Relaxed structures: In2MnTeO8

Films of In2MnTeO8 were cut with (010) or (100) faces. Each has the bulk's composition, and bare surfaces. Indices refer to the conventional cell of the ordered crystal (Cmmm). The in-plane lattice was held at the bulk's, and all atoms relaxed.

The (010) surface of In2MnTeO8 (Cmmm), 10.4 Å film, spin-polarized, relaxed in r2SCAN:
36
Lattice="6.1931 0 0 0 6.5683 0 0 0 22.3482" pbc="T T F"
O 1.546 3.284 6.478
O 4.647 3.284 6.478
O 3.097 1.334 7.578
O 0 1.398 7.604
Mn 0 3.284 7.612
Te 3.097 3.284 7.633
O 0 5.171 7.604
O 3.097 5.234 7.578
In 1.504 0 7.814
In 4.689 0 7.814
O 1.61 3.284 8.933
O 4.583 3.284 8.933
O 1.567 0 9.961
O 4.626 0 9.961
Mn 0 0 11.174
Te 3.097 0 11.174
O 0 1.838 11.174
O 3.097 1.887 11.174
In 1.506 3.284 11.174
In 4.687 3.284 11.174
O 0 4.73 11.174
O 3.097 4.682 11.174
O 1.567 0 12.388
O 4.626 0 12.388
O 1.61 3.284 13.415
O 4.583 3.284 13.415
In 1.504 0 14.535
In 4.689 0 14.535
O 0 1.398 14.744
Mn 0 3.284 14.736
Te 3.097 3.284 14.715
O 0 5.171 14.744
O 3.097 1.334 14.77
O 3.097 5.234 14.77
O 1.546 3.284 15.87
O 4.647 3.284 15.87

The (010) surface of In2MnTeO8 (Cmmm), 10.4 Å film, spin-polarized, relaxed in PBEsol:
36
Lattice="6.2016 0 0 0 6.5723 0 0 0 22.3482" pbc="T T F"
O 1.527 3.286 6.485
O 4.674 3.286 6.485
O 3.101 1.325 7.555
O 0 1.4 7.589
Mn 0 3.286 7.601
Te 3.101 3.286 7.643
O 0 5.172 7.589
O 3.101 5.247 7.555
In 1.502 0 7.815
In 4.7 0 7.815
O 1.593 3.286 8.935
O 4.608 3.286 8.935
O 1.554 0 9.962
O 4.648 0 9.962
Mn 0 0 11.174
Te 3.101 0 11.174
O 0 1.835 11.174
O 3.101 1.899 11.174
In 1.502 3.286 11.174
In 4.7 3.286 11.174
O 0 4.738 11.174
O 3.101 4.673 11.174
O 1.554 0 12.386
O 4.648 0 12.386
O 1.593 3.286 13.413
O 4.608 3.286 13.413
In 1.502 0 14.533
In 4.7 0 14.533
Mn 0 3.286 14.747
Te 3.101 3.286 14.705
O 3.101 1.325 14.793
O 0 1.4 14.759
O 0 5.172 14.759
O 3.101 5.247 14.793
O 1.527 3.286 15.863
O 4.674 3.286 15.863

The (010) surface of In2MnTeO8 (Cmmm), 10.4 Å film, spin-polarized, relaxed in r2SCAN+rVV10:
36
Lattice="6.1836 0 0 0 6.5562 0 0 0 22.3482" pbc="T T F"
O 1.543 3.278 6.493
O 4.641 3.278 6.493
O 3.092 1.332 7.597
O 0 1.397 7.621
Mn 0 3.278 7.628
Te 3.092 3.278 7.648
O 0 5.16 7.621
O 3.092 5.224 7.597
In 1.502 0 7.825
In 4.682 0 7.825
O 1.605 3.278 8.946
O 4.579 3.278 8.946
O 1.563 0 9.963
O 4.621 0 9.963
Mn 0 0 11.174
Te 3.092 0 11.174
O 0 1.834 11.174
O 3.092 1.884 11.174
In 1.503 3.278 11.174
In 4.681 3.278 11.174
O 0 4.723 11.174
O 3.092 4.673 11.174
O 1.563 0 12.385
O 4.621 0 12.385
O 1.605 3.278 13.402
O 4.579 3.278 13.402
In 1.502 0 14.524
In 4.682 0 14.524
O 0 1.397 14.727
Mn 0 3.278 14.72
Te 3.092 3.278 14.701
O 0 5.16 14.727
O 3.092 1.332 14.752
O 3.092 5.224 14.752
O 1.543 3.278 15.855
O 4.641 3.278 15.855

The (100) surface of In2MnTeO8 (Cmmm), 9.9 Å film, spin-polarized, relaxed in r2SCAN:
36
Lattice="6.1931 0 0 0 6.9048 0 0 0 22.4601" pbc="T T F"
O 0 0 6.393
O 3.097 0 6.619
Te 3.097 3.452 7.843
In 1.521 0 7.892
In 4.672 0 7.892
O 1.42 2.235 7.853
O 4.773 2.235 7.853
O 1.42 4.67 7.853
O 4.773 4.67 7.853
Mn 0 3.452 8.097
O 0 0 9.371
O 3.097 0 9.36
O 3.097 3.452 9.748
O 0 3.452 9.851
Mn 0 0 11.23
Te 3.097 0 11.23
O 1.562 1.246 11.23
O 4.631 1.246 11.23
In 1.553 3.452 11.23
In 4.64 3.452 11.23
O 1.562 5.658 11.23
O 4.631 5.658 11.23
O 0 3.452 12.609
O 3.097 3.452 12.712
O 0 0 13.089
O 3.097 0 13.1
Mn 0 3.452 14.363
In 1.521 0 14.569
In 4.672 0 14.569
O 1.42 2.235 14.607
O 4.773 2.235 14.607
Te 3.097 3.452 14.617
O 1.42 4.67 14.607
O 4.773 4.67 14.607
O 3.097 0 15.841
O 0 0 16.067

The (100) surface of In2MnTeO8 (Cmmm), 9.9 Å film, spin-polarized, relaxed in PBEsol:
36
Lattice="6.2016 0 0 0 6.9041 0 0 0 22.4601" pbc="T T F"
O 0 0 6.477
O 3.101 0 6.6
In 1.519 0 7.85
In 4.682 0 7.85
O 1.385 2.242 7.873
O 4.817 2.242 7.873
Te 3.101 3.452 7.855
O 1.385 4.662 7.873
O 4.817 4.662 7.873
Mn 0 3.452 8.106
O 3.101 0 9.332
O 0 0 9.426
O 3.101 3.452 9.772
O 0 3.452 9.85
Mn 0 0 11.23
Te 3.101 0 11.23
O 1.543 1.244 11.23
O 4.659 1.244 11.23
In 1.552 3.452 11.23
In 4.65 3.452 11.23
O 1.543 5.66 11.23
O 4.659 5.66 11.23
O 0 3.452 12.61
O 3.101 3.452 12.688
O 0 0 13.034
O 3.101 0 13.128
Mn 0 3.452 14.354
In 1.519 0 14.61
In 4.682 0 14.61
O 1.385 2.242 14.587
O 4.817 2.242 14.587
Te 3.101 3.452 14.605
O 1.385 4.662 14.587
O 4.817 4.662 14.587
O 3.101 0 15.86
O 0 0 15.983

The (100) surface of In2MnTeO8 (Cmmm), 9.9 Å film, spin-polarized, relaxed in r2SCAN+rVV10:
36
Lattice="6.1836 0 0 0 6.8658 0 0 0 22.4601" pbc="T T F"
O 0 0 6.399
O 3.092 0 6.621
Te 3.092 3.433 7.841
In 1.519 0 7.9
In 4.665 0 7.9
O 1.416 2.217 7.866
O 4.768 2.217 7.866
O 1.416 4.648 7.866
O 4.768 4.648 7.866
Mn 0 3.433 8.108
O 0 0 9.375
O 3.092 0 9.363
O 3.092 3.433 9.746
O 0 3.433 9.857
Mn 0 0 11.23
Te 3.092 0 11.23
O 1.559 1.243 11.23
O 4.625 1.243 11.23
In 1.554 3.433 11.23
In 4.63 3.433 11.23
O 1.559 5.623 11.23
O 4.625 5.623 11.23
O 0 3.433 12.603
O 3.092 3.433 12.714
O 0 0 13.085
O 3.092 0 13.097
Mn 0 3.433 14.353
In 1.519 0 14.56
In 4.665 0 14.56
O 1.416 2.217 14.595
O 4.768 2.217 14.595
Te 3.092 3.433 14.619
O 1.416 4.648 14.595
O 4.768 4.648 14.595
O 3.092 0 15.839
O 0 0 16.061
